Relaxed structures from a DFT study of cyclo[C(CH2CH3)(SiI2)CHCHCHCH] adsorbed on Si-terminated IrSi(011) (axes b < a < c)

They can include metastable forms and reference structures, such as a clean host or a free molecule. Learned potentials proposed many of the starting structures, and made any amorphous part.

A slab (C7H9I2Ir48Si49), relaxed in rev-vdW-DF2 with the first 48 atoms held:
115
Lattice="13.176 0 0 -5.5698 11.9409 0 0 0 27.5" pbc="T T F"
Si 6.923 2.416 6
Si -0.296 2.818 6
Si 2.237 5.401 6
Si 8.194 5.803 6
Si -2.449 8.386 6
Si 3.507 8.788 6
Si 6.04 11.371 6
Si -1.179 11.774 6
Ir 0.398 0.6 6.788
Ir 4.62 2.107 6.788
Ir 8.888 3.585 6.788
Ir -0.066 5.092 6.788
Ir 4.201 6.571 6.788
Ir 8.423 8.078 6.788
Ir -0.485 9.556 6.788
Ir 3.737 11.063 6.788
Ir 6.696 0.194 7.05
Ir 10.963 1.672 7.05
Ir 2.009 3.179 7.05
Ir 6.277 4.657 7.05
Ir -2.677 6.164 7.05
Ir 1.59 7.643 7.05
Ir 5.812 9.15 7.05
Ir -3.096 10.628 7.05
Si 2.703 0.961 7.837
Si 8.66 1.364 7.837
Si 11.193 3.947 7.837
Si 3.973 4.349 7.837
Si 6.506 6.932 7.837
Si -0.713 7.334 7.837
Si 1.82 9.917 7.837
Si 7.777 10.319 7.837
Si 12.434 0.724 8.916
Si 5.215 1.126 8.916
Si 7.747 3.709 8.916
Si 0.528 4.111 8.916
Si 3.061 6.694 8.916
Si 9.018 7.096 8.916
Si -1.625 9.68 8.916
Si 4.331 10.082 8.916
Ir 10.131 0.415 9.704
Ir 1.222 1.894 9.704
Ir 5.444 3.401 9.704
Ir 9.712 4.879 9.704
Ir 0.758 6.386 9.704
Ir 5.025 7.864 9.704
Ir -3.929 9.371 9.704
Ir 0.339 10.849 9.704
Ir 7.528 1.504 9.918
Ir -1.368 2.991 9.932
Ir 2.835 4.491 9.9
Ir 7.112 5.961 9.906
Ir -1.85 7.469 9.947
Ir 2.416 8.94 9.912
Ir 6.647 10.455 9.916
Ir -2.259 11.93 9.896
Si 3.529 2.263 10.726
Si 9.504 2.654 10.747
Si -1.141 5.266 10.73
Si 4.808 5.639 10.72
Si 2.628 11.223 10.745
Si -4.555 11.608 10.728
Si 7.331 8.221 10.766
Si 0.129 8.615 10.781
Si -3.24 8.473 11.834
Si 0.093 2.102 11.853
Si 6.14 2.484 11.878
Si 8.605 5.103 11.873
Si 1.376 5.484 11.894
Si 3.877 8.109 11.866
Si -0.759 11.098 11.879
Si 5.238 11.435 11.875
Ir 2.167 3.247 12.515
Ir 6.282 4.849 12.541
Ir -3.086 10.826 12.547
Ir 6.857 0.281 12.612
Ir 10.943 1.814 12.557
Ir -2.569 6.266 12.649
Ir 1.585 7.804 12.62
Ir 5.961 9.215 12.578
Ir 4.205 1.338 12.806
Ir 8.37 2.889 12.792
Ir -0.528 4.228 12.787
Ir 3.649 5.847 12.781
Ir 3.314 10.286 12.803
Ir 7.479 11.836 12.799
Ir 8.004 7.326 12.908
Ir -1.016 8.861 12.858
Si 9.103 0.634 13.431
Si 1.861 1.062 13.402
Si 4.408 3.63 13.389
Si 5.613 7.023 13.379
Si 8.189 9.629 13.391
Si 0.995 10.001 13.419
Si 10.335 3.998 13.647
Si -0.283 6.625 13.608
Si -2.984 6.695 14.895
H 1.219 4.265 15.003
C 0.152 4.497 15.008
H -0.664 2.449 15.115
C -0.847 3.525 15.11
C -0.364 5.869 15.386
C 11.002 4.141 15.476
I -2.259 9.065 15.649
C -1.811 5.591 15.931
I 7.92 6.332 16.004
H 0.26 6.396 16.125
H 10.414 3.582 16.218
C -1.873 5.75 17.457
H -1.629 6.796 17.712
H 10.263 5.584 17.786
H 0.109 4.954 17.955
H -1.198 3.753 18.051
C -0.946 4.809 18.231
H -1.036 4.991 19.312

A slab (C7H9I2Ir48Si49), relaxed in rev-vdW-DF2 with the first 48 atoms held:
115
Lattice="13.176 0 0 -5.5698 11.9409 0 0 0 27.5" pbc="T T F"
Si 6.923 2.416 6
Si -0.296 2.818 6
Si 2.237 5.401 6
Si 8.194 5.803 6
Si -2.449 8.386 6
Si 3.507 8.788 6
Si 6.04 11.371 6
Si -1.179 11.774 6
Ir 0.398 0.6 6.788
Ir 4.62 2.107 6.788
Ir 8.888 3.585 6.788
Ir -0.066 5.092 6.788
Ir 4.201 6.571 6.788
Ir 8.423 8.078 6.788
Ir -0.485 9.556 6.788
Ir 3.737 11.063 6.788
Ir 6.696 0.194 7.05
Ir 10.963 1.672 7.05
Ir 2.009 3.179 7.05
Ir 6.277 4.657 7.05
Ir -2.677 6.164 7.05
Ir 1.59 7.643 7.05
Ir 5.812 9.15 7.05
Ir -3.096 10.628 7.05
Si 2.703 0.961 7.837
Si 8.66 1.364 7.837
Si 11.193 3.947 7.837
Si 3.973 4.349 7.837
Si 6.506 6.932 7.837
Si -0.713 7.334 7.837
Si 1.82 9.917 7.837
Si 7.777 10.319 7.837
Si 12.434 0.724 8.916
Si 5.215 1.126 8.916
Si 7.747 3.709 8.916
Si 0.528 4.111 8.916
Si 3.061 6.694 8.916
Si 9.018 7.096 8.916
Si -1.625 9.68 8.916
Si 4.331 10.082 8.916
Ir 10.131 0.415 9.704
Ir 1.222 1.894 9.704
Ir 5.444 3.401 9.704
Ir 9.712 4.879 9.704
Ir 0.758 6.386 9.704
Ir 5.025 7.864 9.704
Ir -3.929 9.371 9.704
Ir 0.339 10.849 9.704
Ir 7.511 1.496 9.902
Ir -1.378 2.972 9.901
Ir 2.83 4.473 9.905
Ir -1.858 7.463 9.903
Ir 2.429 8.945 9.904
Ir 6.63 10.465 9.944
Ir -2.25 11.932 9.887
Ir 7.135 5.992 10.033
Si 3.508 2.269 10.735
Si 9.504 2.636 10.697
Si -1.177 5.244 10.742
Si 4.819 5.621 10.709
Si 0.124 8.617 10.707
Si 2.618 11.221 10.734
Si -4.53 11.61 10.672
Si 7.29 8.294 10.752
Si 0.086 2.116 11.876
Si 6.09 2.475 11.895
Si 8.599 5.026 11.861
Si 1.405 5.404 11.869
Si 3.911 8.05 11.876
Si -3.311 8.395 11.912
Si -0.779 11.049 11.866
Si 5.199 11.387 11.864
Ir 10.948 1.787 12.53
Ir 1.585 7.751 12.515
Ir -3.092 10.766 12.477
Ir 6.824 0.234 12.58
Ir 2.131 3.203 12.584
Ir -2.541 6.192 12.566
Ir 8.361 2.786 12.738
Ir 3.649 5.758 12.711
Ir 5.934 9.201 12.653
Ir 7.446 11.779 12.664
Ir 4.166 1.287 12.764
Ir -0.52 4.275 12.814
Ir 6.334 4.752 12.793
Ir 7.928 7.153 12.763
Ir -1.033 8.793 12.756
Ir 3.277 10.233 12.787
Si 9.084 0.572 13.411
Si 1.816 0.973 13.392
Si 10.335 3.963 13.437
Si -0.297 6.57 13.4
Si 8.221 9.631 13.444
Si 0.939 9.947 13.389
Si 4.354 3.547 13.511
Si 5.523 6.98 13.5
C 8.114 7.514 14.943
C 6.2 8.956 14.887
Si 6.944 5.005 15
C 7.727 8.986 15.115
H 9.142 7.273 15.245
C 5.753 7.518 15.29
H 5.633 9.776 15.34
C 7.015 6.772 15.778
H 4.879 7.459 15.951
I 9.069 3.945 16.095
H 8.04 9.463 16.058
I 4.969 3.595 16.197
C 7.321 6.945 17.279
H 8.348 6.59 17.471
H 7.333 8.029 17.482
H 5.312 6.522 18.046
H 6.462 5.183 18.256
C 6.363 6.277 18.263
H 6.579 6.617 19.286

A slab (C7H9I2Ir48Si49), relaxed in rev-vdW-DF2 with the first 48 atoms held:
115
Lattice="13.176 0 0 -5.5698 11.9409 0 0 0 27.5" pbc="T T F"
Si 6.923 2.416 6
Si -0.296 2.818 6
Si 2.237 5.401 6
Si 8.194 5.803 6
Si -2.449 8.386 6
Si 3.507 8.788 6
Si 6.04 11.371 6
Si -1.179 11.774 6
Ir 0.398 0.6 6.788
Ir 4.62 2.107 6.788
Ir 8.888 3.585 6.788
Ir -0.066 5.092 6.788
Ir 4.201 6.571 6.788
Ir 8.423 8.078 6.788
Ir -0.485 9.556 6.788
Ir 3.737 11.063 6.788
Ir 6.696 0.194 7.05
Ir 10.963 1.672 7.05
Ir 2.009 3.179 7.05
Ir 6.277 4.657 7.05
Ir -2.677 6.164 7.05
Ir 1.59 7.643 7.05
Ir 5.812 9.15 7.05
Ir -3.096 10.628 7.05
Si 2.703 0.961 7.837
Si 8.66 1.364 7.837
Si 11.193 3.947 7.837
Si 3.973 4.349 7.837
Si 6.506 6.932 7.837
Si -0.713 7.334 7.837
Si 1.82 9.917 7.837
Si 7.777 10.319 7.837
Si 12.434 0.724 8.916
Si 5.215 1.126 8.916
Si 7.747 3.709 8.916
Si 0.528 4.111 8.916
Si 3.061 6.694 8.916
Si 9.018 7.096 8.916
Si -1.625 9.68 8.916
Si 4.331 10.082 8.916
Ir 10.131 0.415 9.704
Ir 1.222 1.894 9.704
Ir 5.444 3.401 9.704
Ir 9.712 4.879 9.704
Ir 0.758 6.386 9.704
Ir 5.025 7.864 9.704
Ir -3.929 9.371 9.704
Ir 0.339 10.849 9.704
Ir 11.79 2.969 9.913
Ir 2.844 4.485 9.915
Ir 7.114 5.96 9.895
Ir -1.845 7.475 9.918
Ir 2.434 8.961 9.929
Ir 6.638 10.461 9.9
Ir -2.26 11.932 9.906
Ir 7.524 1.499 9.959
Si -1.175 5.253 10.746
Si 4.817 5.641 10.727
Si 7.332 8.234 10.726
Si 0.131 8.626 10.745
Si 2.661 11.235 10.737
Si -4.564 11.61 10.72
Si 3.524 2.253 10.759
Si 9.507 2.644 10.782
Si 6.135 2.498 11.834
Si 0.072 2.137 11.868
Si 8.616 5.125 11.877
Si 1.435 5.465 11.875
Si 3.898 8.077 11.852
Si -3.231 8.455 11.879
Si -0.759 11.076 11.878
Si 5.179 11.456 11.895
Ir 6.286 4.857 12.54
Ir 5.973 9.219 12.516
Ir -3.087 10.819 12.543
Ir 10.957 1.832 12.625
Ir 2.154 3.245 12.575
Ir -2.516 6.251 12.612
Ir 1.572 7.786 12.551
Ir 6.806 0.299 12.685
Ir -0.488 4.317 12.804
Ir 3.676 5.869 12.8
Ir 8.009 7.307 12.805
Ir -1.001 8.859 12.791
Ir 3.28 10.204 12.793
Ir 7.453 11.817 12.781
Ir 4.198 1.356 12.886
Ir 8.358 2.887 12.868
Si 1.813 1.05 13.381
Si 4.38 3.657 13.379
Si 10.373 4.031 13.418
Si -0.269 6.607 13.43
Si 5.665 7.035 13.403
Si 8.215 9.6 13.387
Si 9.097 0.651 13.632
Si 0.963 9.967 13.645
Si 6.399 0.705 14.941
H 5.032 10.22 15.011
C 3.965 10.453 15.019
H 3.147 8.406 15.094
C 2.966 9.482 15.099
C 3.451 11.823 15.414
I 7.127 3.137 15.544
C 1.637 10.094 15.466
C 2.005 11.535 15.963
I 4.15 0.398 16.084
H 9.651 0.395 16.154
H 1.055 9.526 16.206
C 1.967 11.514 17.504
H 2.681 10.729 17.819
H 0.97 11.153 17.808
H 8.784 1.332 17.929
H 7.043 1.601 18.151
C 7.847 0.861 18.261
H 7.949 0.643 19.334

A slab (C7H9I2Ir48Si49), relaxed in rev-vdW-DF2 with the first 48 atoms held:
115
Lattice="13.176 0 0 -5.5698 11.9409 0 0 0 27.5" pbc="T T F"
Si 6.923 2.416 6
Si -0.296 2.818 6
Si 2.237 5.401 6
Si 8.194 5.803 6
Si -2.449 8.386 6
Si 3.507 8.788 6
Si 6.04 11.371 6
Si -1.179 11.774 6
Ir 0.398 0.6 6.788
Ir 4.62 2.107 6.788
Ir 8.888 3.585 6.788
Ir -0.066 5.092 6.788
Ir 4.201 6.571 6.788
Ir 8.423 8.078 6.788
Ir -0.485 9.556 6.788
Ir 3.737 11.063 6.788
Ir 6.696 0.194 7.05
Ir 10.963 1.672 7.05
Ir 2.009 3.179 7.05
Ir 6.277 4.657 7.05
Ir -2.677 6.164 7.05
Ir 1.59 7.643 7.05
Ir 5.812 9.15 7.05
Ir -3.096 10.628 7.05
Si 2.703 0.961 7.837
Si 8.66 1.364 7.837
Si 11.193 3.947 7.837
Si 3.973 4.349 7.837
Si 6.506 6.932 7.837
Si -0.713 7.334 7.837
Si 1.82 9.917 7.837
Si 7.777 10.319 7.837
Si 12.434 0.724 8.916
Si 5.215 1.126 8.916
Si 7.747 3.709 8.916
Si 0.528 4.111 8.916
Si 3.061 6.694 8.916
Si 9.018 7.096 8.916
Si -1.625 9.68 8.916
Si 4.331 10.082 8.916
Ir 10.131 0.415 9.704
Ir 1.222 1.894 9.704
Ir 5.444 3.401 9.704
Ir 9.712 4.879 9.704
Ir 0.758 6.386 9.704
Ir 5.025 7.864 9.704
Ir -3.929 9.371 9.704
Ir 0.339 10.849 9.704
Ir 7.522 1.503 9.895
Ir -1.373 2.976 9.899
Ir 2.837 4.477 9.91
Ir 7.113 5.966 9.918
Ir -1.852 7.472 9.901
Ir 2.42 8.95 9.914
Ir 6.652 10.474 9.936
Ir -2.263 11.927 9.955
Si 9.487 2.665 10.724
Si -1.167 5.25 10.717
Si 4.817 5.634 10.747
Si 2.63 11.226 10.726
Si -4.553 11.636 10.734
Si 3.506 2.27 10.775
Si 7.321 8.243 10.754
Si 0.104 8.626 10.769
Si -0.769 11.086 11.842
Si 0.143 2.075 11.89
Si 6.135 2.513 11.881
Si 8.587 5.128 11.879
Si 1.471 5.452 11.863
Si 3.91 8.089 11.876
Si -3.255 8.48 11.88
Si 5.224 11.418 11.851
Ir 6.867 0.285 12.544
Ir 10.955 1.844 12.506
Ir -2.505 6.254 12.534
Ir 2.158 3.247 12.615
Ir 6.292 4.844 12.613
Ir 1.595 7.806 12.581
Ir 5.953 9.192 12.565
Ir -3.042 10.782 12.692
Ir 4.214 1.337 12.837
Ir 8.366 2.887 12.807
Ir -0.489 4.286 12.778
Ir 3.681 5.858 12.805
Ir 8.019 7.324 12.803
Ir 3.321 10.288 12.798
Ir 7.413 11.758 12.781
Ir -0.985 8.852 12.909
Si 9.101 0.645 13.395
Si 4.401 3.634 13.419
Si 10.359 4.039 13.385
Si -0.243 6.559 13.369
Si 5.662 7.026 13.434
Si 1.021 10.001 13.398
Si 1.879 1.06 13.601
Si 8.186 9.575 13.669
C -0.255 0.572 14.984
H 12.262 1.443 14.965
Si -2.516 10.621 14.953
H 5.835 10.914 15.103
C 6.888 11.201 15.104
C 1.203 0.69 15.372
C 8.002 10.262 15.496
I 4.923 0.253 15.752
I -1.861 8.322 15.866
C -4.024 11.21 15.967
H 1.405 1.488 16.102
H 7.725 9.499 16.235
C -3.978 11.373 17.501
H 2.353 0.197 17.732
H -4.949 11.818 17.789
H 8.795 9.299 18.108
H -2.686 9.793 18.291
C -3.723 10.142 18.367
H -3.912 10.391 19.422
